Relaxed structures from a DFT study of these cases:
- the reaction SiMe2(NMe2)2 → SiMe2(NMe2)* + NMe2* (SiMe2(NMe2)2 = bis(dimethylamino)dimethylsilane) on bare Co(0001)
- the reaction SiMe2(NMe2)2 → C6H17N2Si* + H* (by C-H scission; SiMe2(NMe2)2 = bis(dimethylamino)dimethylsilane) on bare Co(0001)
- bis(dimethylamino)dimethylsilane adsorbed on bare Co(0001)

They can include metastable forms and reference structures, such as a clean host or a free molecule. Learned potentials proposed many of the starting structures, and made any amorphous part.

A slab (C6Co64H18N2Si, net moment 114.6 μB), relaxed in r2SCAN+rVV10 with the first 32 atoms held:
91
Lattice="9.8533 0 0 -4.9267 8.5332 0 0 0 27.5" pbc="T T F"
Co 0 1.422 6
Co 2.463 1.422 6
Co 4.927 1.422 6
Co 7.39 1.422 6
Co -1.232 3.556 6
Co 1.232 3.556 6
Co 3.695 3.556 6
Co 6.158 3.556 6
Co -2.463 5.689 6
Co 0 5.689 6
Co 2.463 5.689 6
Co 4.927 5.689 6
Co -3.695 7.822 6
Co -1.232 7.822 6
Co 1.232 7.822 6
Co 3.695 7.822 6
Co 1.232 0.711 8.001
Co 3.695 0.711 8.001
Co 6.158 0.711 8.001
Co 8.622 0.711 8.001
Co 0 2.844 8.001
Co 2.463 2.844 8.001
Co 4.927 2.844 8.001
Co 7.39 2.844 8.001
Co -1.232 4.978 8.001
Co 1.232 4.978 8.001
Co 3.695 4.978 8.001
Co 6.158 4.978 8.001
Co -2.463 7.111 8.001
Co 0 7.111 8.001
Co 2.463 7.111 8.001
Co 4.927 7.111 8.001
Co 4.915 1.42 10.044
Co -1.245 3.552 10.03
Co 1.229 3.563 10.041
Co 3.694 3.555 10.047
Co 0.001 5.689 10.04
Co 4.927 5.693 10.045
Co 1.227 7.828 10.046
Co 3.695 7.827 10.044
Co 0.02 1.405 10.089
Co 2.437 1.416 10.094
Co 7.386 1.426 10.054
Co 6.155 3.558 10.055
Co -2.472 5.721 10.09
Co 2.464 5.694 10.053
Co -1.254 7.809 10.093
Co -3.667 7.843 10.154
Co -0.011 2.866 11.943
Co -1.221 4.963 11.944
Co 3.695 0.715 11.969
Co 6.148 0.714 11.975
Co 8.597 0.711 11.964
Co 4.921 2.839 11.975
Co 7.384 2.845 11.981
Co 2.467 2.867 11.957
Co 1.236 4.984 11.961
Co 3.689 4.979 11.975
Co 6.142 4.962 11.965
Co 0.018 7.109 11.955
Co 2.458 7.11 11.975
Co 4.903 7.102 11.959
Co 1.207 0.738 12.226
Co -2.456 7.081 12.221
H 4.349 1.073 14.31
H 8.78 1.085 14.363
H 0.348 2.881 14.443
H 6.561 4.934 14.365
H -1.026 5.273 14.439
N 1.022 0.883 14.48
H 2.105 2.72 14.509
N -2.422 6.852 14.481
H -0.29 6.877 14.511
H 5.397 6.227 14.643
H 4.393 7.965 14.644
C 9.516 0.472 14.899
C 1.169 2.303 14.882
C 6.397 5.879 14.899
C -1.119 6.271 14.881
C 3.918 0.844 15.292
Si -2.615 8.451 15.252
H 4.659 0.264 15.847
H 3.783 1.792 15.818
H 9.365 0.623 15.976
H 1.123 2.42 15.976
H 6.452 5.674 15.977
H -1.041 6.169 15.975
C -3.107 8.168 17.041
H -4.045 7.628 17.167
H 1.724 0.592 17.56
H -2.327 7.603 17.559

A slab (C6Co64H18N2Si, net moment 114.7 μB), relaxed in r2SCAN+rVV10 with the first 32 atoms held:
91
Lattice="9.8533 0 0 -4.9267 8.5332 0 0 0 27.5" pbc="T T F"
Co 0 1.422 6
Co 2.463 1.422 6
Co 4.927 1.422 6
Co 7.39 1.422 6
Co -1.232 3.556 6
Co 1.232 3.556 6
Co 3.695 3.556 6
Co 6.158 3.556 6
Co -2.463 5.689 6
Co 0 5.689 6
Co 2.463 5.689 6
Co 4.927 5.689 6
Co -3.695 7.822 6
Co -1.232 7.822 6
Co 1.232 7.822 6
Co 3.695 7.822 6
Co 1.232 0.711 8.001
Co 3.695 0.711 8.001
Co 6.158 0.711 8.001
Co 8.622 0.711 8.001
Co 0 2.844 8.001
Co 2.463 2.844 8.001
Co 4.927 2.844 8.001
Co 7.39 2.844 8.001
Co -1.232 4.978 8.001
Co 1.232 4.978 8.001
Co 3.695 4.978 8.001
Co 6.158 4.978 8.001
Co -2.463 7.111 8.001
Co 0 7.111 8.001
Co 2.463 7.111 8.001
Co 4.927 7.111 8.001
Co 4.914 1.424 10.037
Co -1.226 3.546 10.048
Co 1.225 3.541 10.048
Co 3.689 3.552 10.05
Co 6.157 3.557 10.039
Co -0.002 5.677 10.035
Co 2.463 5.682 10.046
Co 1.229 7.819 10.022
Co 0.004 1.383 10.129
Co 2.445 1.411 10.099
Co 7.415 1.418 10.082
Co -2.466 5.7 10.059
Co 4.924 5.705 10.055
Co -3.691 7.829 10.123
Co -1.242 7.819 10.072
Co 3.696 7.847 10.093
Co 6.145 0.709 11.917
Co 0.035 7.074 11.922
Co 2.442 7.081 11.946
Co 3.707 0.728 12.003
Co 0.016 2.81 11.99
Co 2.455 2.866 11.975
Co 4.92 2.855 11.959
Co 7.377 2.887 11.955
Co -1.228 4.967 11.959
Co 1.224 4.957 11.966
Co 3.697 4.972 11.971
Co 6.158 4.997 11.963
Co 4.893 7.104 12.009
Co -2.446 7.102 12.053
Co 8.554 0.727 12.218
Co 1.251 0.676 12.258
C -2.119 8.493 13.693
H 3.853 0.378 13.82
H -2.031 7.413 13.97
Si -0.07 0.491 14.294
N 7.989 0.795 14.317
H 1.885 2.73 14.274
H 4.668 6.494 14.448
H 2.277 0.423 14.528
H 6.548 2.332 14.472
H -1.619 2.89 14.482
H 2.433 7.308 14.463
H 1.134 8.505 14.543
C 7.56 2.102 14.828
C 2.167 8.297 14.845
C 5.018 7.309 15.091
C 1.452 2.735 15.28
H -3.792 7.104 15.331
H 0.91 3.688 15.39
N 0.601 1.587 15.478
H 7.548 2.107 15.926
H 2.202 8.272 15.944
H 2.282 2.735 16.001
H 4.443 7.251 16.02
C 0.17 1.489 16.86
H 9.304 0.68 16.996
H -0.308 2.42 17.195
H 1.021 1.297 17.529

A slab (C6Co64H18N2Si, net moment 114.7 μB), relaxed in r2SCAN+rVV10 with the first 32 atoms held:
91
Lattice="9.8533 0 0 -4.9267 8.5332 0 0 0 27.5" pbc="T T F"
Co 0 1.422 6
Co 2.463 1.422 6
Co 4.927 1.422 6
Co 7.39 1.422 6
Co -1.232 3.556 6
Co 1.232 3.556 6
Co 3.695 3.556 6
Co 6.158 3.556 6
Co -2.463 5.689 6
Co 0 5.689 6
Co 2.463 5.689 6
Co 4.927 5.689 6
Co -3.695 7.822 6
Co -1.232 7.822 6
Co 1.232 7.822 6
Co 3.695 7.822 6
Co 1.232 0.711 8.001
Co 3.695 0.711 8.001
Co 6.158 0.711 8.001
Co 8.622 0.711 8.001
Co 0 2.844 8.001
Co 2.463 2.844 8.001
Co 4.927 2.844 8.001
Co 7.39 2.844 8.001
Co -1.232 4.978 8.001
Co 1.232 4.978 8.001
Co 3.695 4.978 8.001
Co 6.158 4.978 8.001
Co -2.463 7.111 8.001
Co 0 7.111 8.001
Co 2.463 7.111 8.001
Co 4.927 7.111 8.001
Co -0.006 1.421 10.045
Co 2.459 1.43 10.041
Co 4.932 1.419 10.032
Co -1.239 3.559 10.043
Co 3.686 3.556 10.041
Co -0.007 5.693 10.044
Co 2.46 5.695 10.047
Co 3.698 7.82 10.043
Co 7.384 1.425 10.053
Co 1.223 3.561 10.053
Co 6.158 3.588 10.092
Co 4.941 5.676 10.092
Co -3.676 7.816 10.095
Co -1.259 7.804 10.089
Co 1.227 7.825 10.055
Co -2.499 5.71 10.154
Co 3.7 0.73 11.943
Co 4.911 2.829 11.947
Co 1.222 0.735 11.958
Co 6.158 0.711 11.982
Co 8.621 0.706 11.971
Co 0 2.846 11.973
Co 7.4 2.828 11.963
Co 2.453 2.851 11.96
Co -1.215 4.969 11.956
Co 1.23 4.977 11.977
Co 3.672 4.975 11.958
Co 0.017 7.111 11.966
Co 2.467 7.113 11.976
Co 4.918 7.113 11.968
Co 6.145 4.949 12.227
Co -2.446 7.139 12.231
H 7.069 2.81 14.341
H 4.313 7.552 14.31
H 3.235 0.787 14.45
H 4.795 3.073 14.437
H -0.203 7.577 14.402
H 1.485 0.559 14.513
H 4.006 4.651 14.518
N 6.137 4.699 14.471
N -2.289 7.297 14.492
H -1.661 4.14 14.614
H -0.681 5.905 14.674
C 2.437 0.179 14.888
C 7.207 3.758 14.876
C 4.857 4.073 14.881
C -0.921 6.936 14.928
Si -3.56 6.299 15.251
C 4.676 7.208 15.286
H 3.895 6.579 15.718
H 4.779 8.088 15.926
H 2.474 0.301 15.982
H 7.167 3.546 15.953
H 4.792 3.966 15.975
H -0.79 7.092 16.007
C -3.07 6.015 17.041
H -2.129 5.479 17.165
H 6.006 5.447 17.56
H -2.978 6.973 17.559

A slab (C6Co64H18N2Si, net moment 114.6 μB), relaxed in r2SCAN+rVV10 with the first 32 atoms held:
91
Lattice="9.8533 0 0 -4.9267 8.5332 0 0 0 27.5" pbc="T T F"
Co 0 1.422 6
Co 2.463 1.422 6
Co 4.927 1.422 6
Co 7.39 1.422 6
Co -1.232 3.556 6
Co 1.232 3.556 6
Co 3.695 3.556 6
Co 6.158 3.556 6
Co -2.463 5.689 6
Co 0 5.689 6
Co 2.463 5.689 6
Co 4.927 5.689 6
Co -3.695 7.822 6
Co -1.232 7.822 6
Co 1.232 7.822 6
Co 3.695 7.822 6
Co 1.232 0.711 8.001
Co 3.695 0.711 8.001
Co 6.158 0.711 8.001
Co 8.622 0.711 8.001
Co 0 2.844 8.001
Co 2.463 2.844 8.001
Co 4.927 2.844 8.001
Co 7.39 2.844 8.001
Co -1.232 4.978 8.001
Co 1.232 4.978 8.001
Co 3.695 4.978 8.001
Co 6.158 4.978 8.001
Co -2.463 7.111 8.001
Co 0 7.111 8.001
Co 2.463 7.111 8.001
Co 4.927 7.111 8.001
Co 4.921 1.428 10.049
Co 7.392 1.424 10.046
Co 3.687 3.556 10.038
Co 6.155 3.558 10.048
Co -2.474 5.687 10.027
Co -0.003 5.699 10.046
Co 2.462 5.689 10.049
Co 4.923 5.692 10.05
Co -1.228 7.822 10.046
Co 3.693 7.831 10.047
Co 2.441 1.405 10.092
Co -1.211 3.539 10.086
Co 1.202 3.552 10.091
Co 1.231 7.827 10.056
Co -3.703 7.854 10.086
Co 0.026 1.441 10.162
Co 2.467 2.85 11.947
Co -1.246 4.998 11.942
Co -2.457 7.094 11.942
Co 3.714 0.707 11.965
Co 6.153 0.715 11.973
Co 8.606 0.707 11.984
Co 7.369 2.842 11.957
Co 4.918 2.851 11.976
Co 1.235 5.003 11.964
Co 3.693 4.973 11.977
Co 6.15 4.977 11.967
Co 0.005 7.118 11.978
Co 2.459 7.111 11.973
Co 4.911 7.101 11.957
Co 1.245 0.685 12.228
Co -0.019 2.878 12.228
H 7.94 0.377 14.297
H 3.51 0.313 14.369
H -1.425 4.706 14.443
H 0.843 5.023 14.36
N 1.415 0.535 14.481
N -0.045 3.113 14.476
H 7.676 3.11 14.527
H -2.862 7.061 14.461
H 5.236 7.245 14.504
H 1.997 3.719 14.622
H 2.986 1.969 14.662
C 2.778 0.928 14.907
C -1.339 3.708 14.888
C 1.003 4.075 14.889
C -3.68 7.652 14.887
Si 0.133 1.513 15.248
C 8.37 0.601 15.281
H 7.633 1.188 15.834
H 3.568 8.185 15.807
H 2.923 0.767 15.984
H -1.405 3.813 15.982
H 0.958 4.277 15.968
H -3.651 7.539 15.982
C 0.623 1.794 17.038
H 1.566 2.325 17.163
H 0.709 0.837 17.559
H -0.152 2.367 17.554

A slab (C6Co64H18N2Si, net moment 114.7 μB), relaxed in r2SCAN+rVV10 with the first 32 atoms held:
91
Lattice="9.8533 0 0 -4.9267 8.5332 0 0 0 27.5" pbc="T T F"
Co 0 1.422 6
Co 2.463 1.422 6
Co 4.927 1.422 6
Co 7.39 1.422 6
Co -1.232 3.556 6
Co 1.232 3.556 6
Co 3.695 3.556 6
Co 6.158 3.556 6
Co -2.463 5.689 6
Co 0 5.689 6
Co 2.463 5.689 6
Co 4.927 5.689 6
Co -3.695 7.822 6
Co -1.232 7.822 6
Co 1.232 7.822 6
Co 3.695 7.822 6
Co 1.232 0.711 8.001
Co 3.695 0.711 8.001
Co 6.158 0.711 8.001
Co 8.622 0.711 8.001
Co 0 2.844 8.001
Co 2.463 2.844 8.001
Co 4.927 2.844 8.001
Co 7.39 2.844 8.001
Co -1.232 4.978 8.001
Co 1.232 4.978 8.001
Co 3.695 4.978 8.001
Co 6.158 4.978 8.001
Co -2.463 7.111 8.001
Co 0 7.111 8.001
Co 2.463 7.111 8.001
Co 4.927 7.111 8.001
Co -1.231 3.557 10.048
Co -0.009 5.695 10.049
Co 2.464 5.695 10.049
Co -3.698 7.83 10.049
Co -1.235 7.819 10.05
Co 3.691 7.822 10.05
Co -0.006 1.424 10.056
Co 2.461 1.425 10.054
Co 4.928 1.427 10.05
Co 7.383 1.426 10.05
Co 1.229 3.559 10.054
Co 3.689 3.557 10.057
Co 6.151 3.584 10.103
Co -2.497 5.675 10.115
Co 4.944 5.676 10.102
Co 1.229 7.826 10.066
Co 1.226 0.72 11.974
Co 3.693 0.714 11.97
Co 6.156 0.714 11.983
Co 8.618 0.712 11.983
Co 0.002 2.841 11.973
Co 2.456 2.844 11.975
Co 4.923 2.84 11.982
Co 7.394 2.835 11.964
Co -1.217 4.973 11.969
Co 1.23 4.981 11.969
Co 3.687 4.983 11.98
Co -2.463 7.132 11.972
Co 0 7.115 11.984
Co 2.461 7.113 11.982
Co 4.917 7.125 11.964
Co 6.155 4.98 12.313
H 3.042 4.843 14.349
H -1.3 5.001 14.32
H -2.447 7.023 14.314
H 4.469 2.365 14.353
N 6.444 5.141 14.514
H 7.742 3.453 14.616
H 5.664 7.122 14.626
C -2.116 4.513 14.873
C -3.28 6.573 14.873
H 6.008 2.068 15.144
H 3.577 6.337 15.101
C 3.523 5.257 15.245
C 5.049 2.576 15.26
Si 5.145 4.407 15.56
H -1.903 4.635 15.944
H -3.057 6.692 15.943
H 4.514 2.11 16.092
H 2.85 5.057 16.084
N 5.554 4.65 17.219
H 6.625 2.852 17.403
H 4.557 6.491 17.379
C 6.369 3.735 17.989
C 5.181 5.825 17.975
H 7.308 4.202 18.319
H 6.061 6.396 18.305
H 5.838 3.399 18.89
H 4.615 5.55 18.876

A slab (C6Co64H18N2Si, net moment 114.8 μB), relaxed in r2SCAN+rVV10 with the first 32 atoms held:
91
Lattice="9.8533 0 0 -4.9267 8.5332 0 0 0 27.5" pbc="T T F"
Co 0 1.422 6
Co 2.463 1.422 6
Co 4.927 1.422 6
Co 7.39 1.422 6
Co -1.232 3.556 6
Co 1.232 3.556 6
Co 3.695 3.556 6
Co 6.158 3.556 6
Co -2.463 5.689 6
Co 0 5.689 6
Co 2.463 5.689 6
Co 4.927 5.689 6
Co -3.695 7.822 6
Co -1.232 7.822 6
Co 1.232 7.822 6
Co 3.695 7.822 6
Co 1.232 0.711 8.001
Co 3.695 0.711 8.001
Co 6.158 0.711 8.001
Co 8.622 0.711 8.001
Co 0 2.844 8.001
Co 2.463 2.844 8.001
Co 4.927 2.844 8.001
Co 7.39 2.844 8.001
Co -1.232 4.978 8.001
Co 1.232 4.978 8.001
Co 3.695 4.978 8.001
Co 6.158 4.978 8.001
Co -2.463 7.111 8.001
Co 0 7.111 8.001
Co 2.463 7.111 8.001
Co 4.927 7.111 8.001
Co -0.013 1.414 10.029
Co 7.375 1.414 10.038
Co -1.246 3.55 10.033
Co 1.222 3.552 10.019
Co 2.47 5.69 10.045
Co 2.488 1.407 10.068
Co 4.906 1.417 10.083
Co 3.698 3.572 10.051
Co 6.155 3.571 10.059
Co -2.469 5.696 10.053
Co -0.003 5.718 10.069
Co 4.927 5.698 10.107
Co -3.703 7.812 10.073
Co -1.21 7.838 10.14
Co 1.216 7.804 10.095
Co 3.702 7.816 10.069
Co 1.2 0.743 11.915
Co -0.01 2.836 11.936
Co 2.458 2.877 11.931
Co -1.222 4.936 11.915
Co 1.244 4.954 11.927
Co 6.145 0.699 11.961
Co 8.601 0.717 11.97
Co 7.373 2.824 11.97
Co 4.935 2.867 11.967
Co 3.682 4.962 12.018
Co 6.181 4.988 12.043
Co -2.491 7.094 12
Co 2.479 7.117 12.001
Co 4.958 7.116 12.142
Co 3.648 0.742 12.175
Co -0.007 7.057 12.174
H 3.671 6.376 13.024
C -3.201 6.741 13.881
H 1.15 0.896 14.291
H -1.227 4.845 14.265
H -3.277 5.708 14.263
H -4.109 7.251 14.254
N 3.289 0.766 14.358
H 2.001 2.44 14.399
H 0.532 4.743 14.399
N -0.201 6.724 14.366
H 5.332 1.27 14.666
C 2.009 1.401 14.748
C -0.348 5.299 14.739
Si -1.75 7.549 14.733
H 1.315 8.178 14.704
H 4.205 2.603 14.781
H 1.829 6.512 14.839
C 4.348 1.548 15.032
C 1.012 7.201 15.066
H 1.881 1.4 15.839
H -0.435 5.178 15.828
H 4.304 1.434 16.124
H 0.868 7.229 16.155
C -1.992 7.422 16.599
H -2.051 6.376 16.906
H -2.939 7.883 16.888
H -1.201 7.896 17.185

A slab (C6Co64H18N2Si, net moment 114.7 μB), relaxed in r2SCAN+rVV10 with the first 32 atoms held:
91
Lattice="9.8533 0 0 -4.9267 8.5332 0 0 0 27.5" pbc="T T F"
Co 0 1.422 6
Co 2.463 1.422 6
Co 4.927 1.422 6
Co 7.39 1.422 6
Co -1.232 3.556 6
Co 1.232 3.556 6
Co 3.695 3.556 6
Co 6.158 3.556 6
Co -2.463 5.689 6
Co 0 5.689 6
Co 2.463 5.689 6
Co 4.927 5.689 6
Co -3.695 7.822 6
Co -1.232 7.822 6
Co 1.232 7.822 6
Co 3.695 7.822 6
Co 1.232 0.711 8.001
Co 3.695 0.711 8.001
Co 6.158 0.711 8.001
Co 8.622 0.711 8.001
Co 0 2.844 8.001
Co 2.463 2.844 8.001
Co 4.927 2.844 8.001
Co 7.39 2.844 8.001
Co -1.232 4.978 8.001
Co 1.232 4.978 8.001
Co 3.695 4.978 8.001
Co 6.158 4.978 8.001
Co -2.463 7.111 8.001
Co 0 7.111 8.001
Co 2.463 7.111 8.001
Co 4.927 7.111 8.001
Co 4.911 1.428 10.041
Co 7.389 1.423 10.048
Co -1.229 3.556 10.03
Co 6.152 3.564 10.046
Co -2.476 5.698 10.048
Co -0.002 5.693 10.039
Co 1.22 7.825 10.043
Co 3.689 7.818 10.047
Co 0.017 1.403 10.086
Co 2.432 1.433 10.12
Co 1.25 3.555 10.07
Co 3.682 3.558 10.114
Co 2.475 5.689 10.072
Co 4.91 5.679 10.06
Co -3.705 7.845 10.096
Co -1.253 7.828 10.058
Co -0.002 2.845 11.939
Co -1.24 4.968 11.943
Co 1.192 5.015 11.948
Co 3.696 0.715 11.965
Co 6.163 0.704 11.968
Co 8.61 0.694 11.958
Co 4.987 2.819 11.968
Co 7.405 2.846 11.955
Co 6.145 4.989 11.96
Co -2.469 7.1 11.998
Co -0.006 7.128 11.96
Co 2.464 7.134 11.964
Co 4.912 7.084 12.022
Co 3.664 5.006 12.131
Co 1.239 0.729 12.225
Co 2.475 2.891 12.152
N 3.094 3.959 13.753
H 4.818 2.755 14.117
H 1.14 4.758 14.064
Si -4.213 7.426 14.167
N 1.094 0.674 14.329
H 8.892 1.194 14.401
H -1.759 6.676 14.355
H 0.156 2.549 14.599
C 4.256 3.59 14.572
C 2.09 4.613 14.603
H 3.17 0.469 14.683
H 4.953 4.422 14.707
C -0.009 1.495 14.847
H -2.897 5.448 14.872
C -2.703 6.524 14.892
H 2.486 2.058 15.016
H 2.416 5.591 14.962
C 2.304 0.992 15.091
H 3.38 7.558 15.313
H 1.854 3.989 15.478
C 4.369 7.162 15.546
H 3.953 3.247 15.572
H 4.271 6.105 15.785
H -0.092 1.402 15.939
H -2.552 6.827 15.934
H 2.187 0.723 16.151
H 4.742 7.663 16.447
